Relaxed structures: BeAg2SnS4

Films of BeAg2SnS4 with (100) faces were cut to different thicknesses. Each has the bulk's composition, and bare surfaces. Indices refer to the conventional cell of the ordered crystal (I-42m). On the tetragonal axes of the simpler crystal in which Be and Sn aren't told apart, (100) is of the type {110}. The in-plane lattice was held at the bulk's, and all atoms relaxed.

BeAg2SnS4 (I-42m), relaxed in HSE06:
{"group": "I-42m", "cell": {"a": 5.253, "c": 12.306}, "sites": [["Ag", "4d", 0, 0.5, 0.25], ["Be", "2a", 0, 0, 0], ["S", "8i", 0.2264, 0.2264, 0.8932], ["Sn", "2b", 0, 0, 0.5]]}

The (100) surface of BeAg2SnS4 (I-42m), 5.2 Å film, relaxed in HSE06:
16
Lattice="5.2523 0 0 0 12.3062 0 0 0 17.969" pbc="T T F"
S 0.86 5.525 6.666
S 4.393 6.781 6.666
Sn 2.626 0 7.379
Be 2.626 6.153 7.863
Ag 0.265 3.604 8.089
Ag 4.987 8.702 8.089
S 0.921 1.344 8.719
S 4.332 10.962 8.719
S 3.547 4.809 9.25
S 1.706 7.497 9.25
Ag 2.891 2.549 9.88
Ag 2.361 9.757 9.88
Be 0 0 10.106
Sn 0 6.153 10.59
S 3.486 0.628 11.303
S 1.767 11.678 11.303

The (100) surface of BeAg2SnS4 (I-42m), 5.2 Å film, relaxed in PBEsol:
16
Lattice="5.2381 0 0 0 11.9572 0 0 0 17.969" pbc="T T F"
S 0.825 5.31 6.687
S 4.414 6.647 6.687
Sn 2.619 0 7.549
Be 2.619 5.979 7.781
Ag 0.239 3.629 8.345
Ag 4.999 8.328 8.345
S 0.761 1.337 8.762
S 4.477 10.621 8.762
S 3.38 4.642 9.207
S 1.858 7.315 9.207
Ag 2.858 2.35 9.624
Ag 2.38 9.608 9.624
Be 0 0 10.188
Sn 0 5.979 10.42
S 3.444 0.669 11.282
S 1.795 11.288 11.282

The (100) surface of BeAg2SnS4 (I-42m), 5.2 Å film, relaxed in r2SCAN:
16
Lattice="5.25 0 0 0 12.2691 0 0 0 17.969" pbc="T T F"
S 0.85 5.487 6.691
S 4.4 6.782 6.691
Sn 2.625 0 7.384
Be 2.625 6.135 7.858
Ag 0.266 3.643 8.225
Ag 4.984 8.626 8.225
S 0.872 1.343 8.699
S 4.378 10.926 8.699
S 3.497 4.791 9.27
S 1.753 7.478 9.27
Ag 2.891 2.492 9.744
Ag 2.359 9.777 9.744
Be 0 0 10.111
Sn 0 6.135 10.585
S 3.475 0.648 11.278
S 1.775 11.621 11.278

The (100) surface of BeAg2SnS4 (I-42m), 7.9 Å film, relaxed in HSE06:
24
Lattice="5.2523 0 0 0 12.3062 0 0 0 20.5897" pbc="T T F"
S 0.88 5.537 6.479
S 4.372 6.769 6.479
Sn 2.626 0 7.463
Be 2.626 6.153 7.736
Ag 0.484 3.504 7.914
Ag 4.769 8.802 7.914
S 1.101 1.283 8.96
S 3.73 4.752 8.976
S 1.522 7.554 8.976
S 4.151 11.023 8.96
Be 0 0 10.295
Ag 2.626 2.828 10.295
Sn 0 6.153 10.295
Ag 2.626 9.478 10.295
S 4.151 1.283 11.63
S 1.522 4.752 11.614
S 3.73 7.554 11.614
S 1.101 11.023 11.63
Ag 4.769 3.504 12.676
Ag 0.484 8.802 12.676
Be 2.626 6.153 12.854
Sn 2.626 0 13.126
S 4.372 5.537 14.111
S 0.88 6.769 14.111

The (100) surface of BeAg2SnS4 (I-42m), 7.9 Å film, relaxed in PBEsol:
24
Lattice="5.2381 0 0 0 11.9572 0 0 0 20.5897" pbc="T T F"
S 0.881 5.356 6.51
S 4.357 6.601 6.51
Sn 2.619 0 7.461
Be 2.619 5.979 7.752
Ag 0.534 3.454 8.018
Ag 4.704 8.504 8.018
S 1.085 1.269 8.973
S 3.693 4.561 8.965
S 1.545 7.396 8.965
S 4.153 10.689 8.973
Be 0 0 10.295
Ag 2.619 2.707 10.295
Sn 0 5.979 10.295
Ag 2.619 9.25 10.295
S 4.153 1.269 11.617
S 1.545 4.561 11.625
S 3.693 7.396 11.625
S 1.085 10.689 11.617
Ag 4.704 3.454 12.572
Ag 0.534 8.504 12.572
Be 2.619 5.979 12.838
Sn 2.619 0 13.129
S 4.357 5.356 14.08
S 0.881 6.601 14.08

The (100) surface of BeAg2SnS4 (I-42m), 7.9 Å film, relaxed in r2SCAN:
24
Lattice="5.25 0 0 0 12.2691 0 0 0 20.5897" pbc="T T F"
S 0.884 5.51 6.476
S 4.366 6.759 6.476
Sn 2.625 0 7.451
Be 2.625 6.135 7.728
Ag 0.537 3.519 7.969
Ag 4.713 8.75 7.969
S 1.103 1.283 8.963
S 3.721 4.72 8.968
S 1.529 7.549 8.968
S 4.147 10.987 8.963
Be 0 0 10.295
Ag 2.625 2.814 10.295
Sn 0 6.135 10.295
Ag 2.625 9.455 10.295
S 4.147 1.283 11.627
S 1.529 4.72 11.622
S 3.721 7.549 11.622
S 1.103 10.987 11.627
Ag 4.713 3.519 12.62
Ag 0.537 8.75 12.62
Be 2.625 6.135 12.862
Sn 2.625 0 13.139
S 4.366 5.51 14.113
S 0.884 6.759 14.113

The (100) surface of BeAg2SnS4 (I-42m), 10.5 Å film, relaxed in HSE06:
32
Lattice="5.2523 0 0 0 12.3062 0 0 0 23.2103" pbc="T T F"
S 0.878 5.537 6.51
S 4.375 6.769 6.51
Sn 2.626 0 7.446
Be 2.626 6.153 7.773
Ag 0.44 3.518 7.908
Ag 4.813 8.788 7.908
S 1.06 1.315 8.891
S 4.192 10.991 8.891
S 3.701 4.769 9.034
S 1.551 7.537 9.034
Be 0 0 10.231
Ag 2.399 2.98 10.321
Sn 0 6.153 10.325
Ag 2.854 9.327 10.321
S 4.009 1.3 11.382
S 1.243 11.007 11.382
S 1.383 4.854 11.828
S 3.869 7.453 11.828
Sn 2.626 0 12.885
Ag 5.025 3.173 12.89
Ag 0.227 9.133 12.89
Be 2.626 6.153 12.98
S 1.075 1.384 14.177
S 4.177 10.923 14.177
S 3.687 4.838 14.319
S 1.566 7.468 14.319
Ag 3.066 2.635 15.302
Ag 2.186 9.671 15.302
Be 0 0 15.438
Sn 0 6.153 15.764
S 3.504 0.616 16.7
S 1.748 11.69 16.7

The (100) surface of BeAg2SnS4 (I-42m), 10.5 Å film, relaxed in PBEsol:
32
Lattice="5.2381 0 0 0 11.9572 0 0 0 23.2103" pbc="T T F"
S 0.875 5.35 6.52
S 4.363 6.607 6.52
Sn 2.619 0 7.482
Be 2.619 5.979 7.755
Ag 0.484 3.479 8.028
Ag 4.754 8.478 8.028
S 1.018 1.289 8.928
S 4.22 10.668 8.928
S 3.647 4.577 9.002
S 1.592 7.38 9.002
Be 0 0 10.293
Ag 2.366 2.867 10.299
Sn 0 5.979 10.276
Ag 2.872 9.09 10.299
S 3.994 1.314 11.402
S 1.244 10.643 11.402
S 1.375 4.665 11.808
S 3.863 7.292 11.808
Sn 2.619 0 12.934
Ag 4.985 3.112 12.911
Be 2.619 5.979 12.917
Ag 0.253 8.846 12.911
S 1.028 1.401 14.208
S 4.211 10.556 14.208
S 3.637 4.69 14.283
S 1.601 7.268 14.283
Ag 3.103 2.5 15.182
Ag 2.135 9.457 15.182
Be 0 0 15.456
Sn 0 5.979 15.728
S 3.494 0.628 16.691
S 1.744 11.329 16.691

The (100) surface of BeAg2SnS4 (I-42m), 10.5 Å film, relaxed in r2SCAN:
32
Lattice="5.25 0 0 0 12.2691 0 0 0 23.2103" pbc="T T F"
S 0.881 5.51 6.52
S 4.369 6.759 6.52
Sn 2.625 0 7.42
Be 2.625 6.135 7.782
Ag 0.478 3.54 7.976
Ag 4.772 8.729 7.976
S 1.058 1.311 8.88
S 4.192 10.958 8.88
S 3.683 4.735 9.048
S 1.567 7.534 9.048
Be 0 0 10.223
Ag 2.339 2.972 10.331
Sn 0 6.135 10.331
Ag 2.911 9.297 10.331
S 3.998 1.31 11.359
S 1.252 10.959 11.359
S 1.373 4.824 11.852
S 3.877 7.445 11.852
Sn 2.625 0 12.879
Ag 4.964 3.162 12.88
Ag 0.286 9.107 12.88
Be 2.625 6.135 12.988
S 1.058 1.399 14.162
S 4.192 10.87 14.162
S 3.683 4.823 14.33
S 1.567 7.446 14.33
Ag 3.103 2.594 15.234
Ag 2.147 9.675 15.234
Be 0 0 15.428
Sn 0 6.135 15.791
S 3.506 0.624 16.69
S 1.744 11.645 16.69

The (100) surface of BeAg2SnS4 (I-42m), 13.1 Å film, relaxed in HSE06:
40
Lattice="5.2523 0 0 0 12.3062 0 0 0 25.831" pbc="T T F"
S 0.881 5.54 6.489
S 4.371 6.766 6.489
Sn 2.626 0 7.451
Be 2.626 6.153 7.76
Ag 0.455 3.524 7.901
Ag 4.798 8.783 7.901
S 1.06 1.308 8.901
S 4.192 10.998 8.901
S 3.718 4.772 9.017
S 1.534 7.534 9.017
Be 0 0 10.245
Ag 2.448 2.949 10.282
Sn 0 6.153 10.334
Ag 2.804 9.358 10.282
S 4.035 1.288 11.433
S 1.218 11.018 11.433
S 1.424 4.816 11.763
S 3.828 7.49 11.763
Sn 2.626 0 12.915
Ag 0 3.011 12.915
Be 2.626 6.153 12.915
Ag 0 9.295 12.915
S 3.828 4.816 14.068
S 1.424 7.49 14.068
S 1.218 1.288 14.398
S 4.035 11.018 14.398
Ag 2.804 2.949 15.549
Sn 0 6.153 15.497
Ag 2.448 9.358 15.549
Be 0 0 15.586
S 1.534 4.772 16.814
S 3.718 7.534 16.814
S 4.192 1.308 16.93
S 1.06 10.998 16.93
Ag 4.798 3.524 17.93
Ag 0.455 8.783 17.93
Be 2.626 6.153 18.071
Sn 2.626 0 18.38
S 4.371 5.54 19.342
S 0.881 6.766 19.342

The (100) surface of BeAg2SnS4 (I-42m), 13.1 Å film, relaxed in PBEsol:
40
Lattice="5.2381 0 0 0 11.9572 0 0 0 25.831" pbc="T T F"
S 0.884 5.36 6.516
S 4.354 6.597 6.516
Sn 2.619 0 7.47
Be 2.619 5.979 7.774
Ag 0.504 3.487 8.023
Ag 4.734 8.47 8.023
S 1.02 1.284 8.92
S 4.219 10.673 8.92
S 3.679 4.584 9.016
S 1.559 7.373 9.016
Be 0 0 10.279
Ag 2.404 2.836 10.264
Sn 0 5.979 10.337
Ag 2.834 9.122 10.264
S 4.027 1.305 11.426
S 1.211 10.652 11.426
S 1.435 4.63 11.779
S 3.803 7.327 11.779
Sn 2.619 0 12.915
Ag 0 2.914 12.915
Be 2.619 5.979 12.915
Ag 0 9.043 12.915
S 3.803 4.63 14.052
S 1.435 7.327 14.052
S 1.211 1.305 14.405
S 4.027 10.652 14.405
Sn 0 5.979 15.494
Be 0 0 15.552
Ag 2.834 2.836 15.567
Ag 2.404 9.122 15.567
S 1.559 4.584 16.815
S 3.679 7.373 16.815
S 4.219 1.284 16.911
S 1.02 10.673 16.911
Ag 4.734 3.487 17.808
Ag 0.504 8.47 17.808
Be 2.619 5.979 18.057
Sn 2.619 0 18.361
S 4.354 5.36 19.315
S 0.884 6.597 19.315

The (100) surface of BeAg2SnS4 (I-42m), 13.1 Å film, relaxed in r2SCAN:
40
Lattice="5.25 0 0 0 12.2691 0 0 0 25.831" pbc="T T F"
S 0.885 5.513 6.495
S 4.365 6.756 6.495
Sn 2.625 0 7.433
Be 2.625 6.135 7.763
Ag 0.498 3.541 7.963
Ag 4.752 8.728 7.963
S 1.055 1.303 8.896
S 4.195 10.966 8.896
S 3.703 4.737 9.022
S 1.547 7.532 9.022
Be 0 0 10.246
Ag 2.409 2.931 10.283
Sn 0 6.135 10.334
Ag 2.841 9.338 10.283
S 4.032 1.3 11.427
S 1.218 10.969 11.427
S 1.424 4.787 11.772
S 3.826 7.482 11.772
Sn 2.625 0 12.915
Ag 0 2.991 12.915
Be 2.625 6.135 12.915
Ag 0 9.278 12.915
S 3.826 4.787 14.059
S 1.424 7.482 14.059
S 1.218 1.3 14.404
S 4.032 10.969 14.404
Ag 2.841 2.931 15.548
Sn 0 6.135 15.497
Ag 2.409 9.338 15.548
Be 0 0 15.585
S 1.547 4.737 16.809
S 3.703 7.532 16.809
S 4.195 1.303 16.935
S 1.055 10.966 16.935
Ag 4.752 3.541 17.868
Ag 0.498 8.728 17.868
Be 2.625 6.135 18.068
Sn 2.625 0 18.398
S 4.365 5.513 19.336
S 0.885 6.756 19.336
